Relaxed point defects in ScNi3 (Pmmn)

Each is one defect in a periodic cell, named by the atoms that it adds and removes. Nearby atoms may have rearranged, and its site needn't be the most stable one. Unless it was free, the lattice is the bulk crystal's, which may come from another functional.

One interstitial H atom (HNi24Sc8, net moment 0.3 μB), relaxed in r2SCAN with the lattice free:
33
Lattice="-5.2009 0 9.6496 0 -4.0969 -9.6496 0 0 19.2992" pbc="T T T"
Ni -1.301 -3.051 -1.345
Ni -0.08 -1.003 -0.703
Ni -2.675 -3.046 0.654
Sc -1.311 -1.003 1.709
Sc -3.901 -2.935 3.051
Ni -1.301 -3.051 3.497
Ni -0.034 -1.003 4.08
Ni -2.452 -1.003 4.151
Ni -5.123 -3.059 5.499
Ni -2.68 -3.059 5.499
Ni -3.901 -1.003 6.081
Sc -1.299 -1.003 6.54
Sc -3.901 -3.034 7.88
Ni -1.301 -3.051 8.305
Ni -2.521 -1.003 8.947
Ni -0.082 -1.003 8.894
Ni -5.127 -3.057 10.304
Ni -2.675 -3.057 10.304
Ni -3.901 -1.003 10.948
Sc -1.29 -1.003 11.359
H -3.901 -1.003 12.641
Sc -3.901 -3.168 12.7
Ni -1.301 -3.051 13.147
Ni -2.567 -1.003 13.73
Ni -0.15 -1.003 13.801
Ni -5.123 -3.044 15.148
Ni -2.68 -3.044 15.148
Ni -3.901 -1.003 15.809
Sc -1.303 -1.003 16.189
Sc -3.901 -3.069 17.53
Ni -2.52 -1.003 18.543
Ni -5.127 -3.046 19.953
Ni -3.901 -1.003 20.502
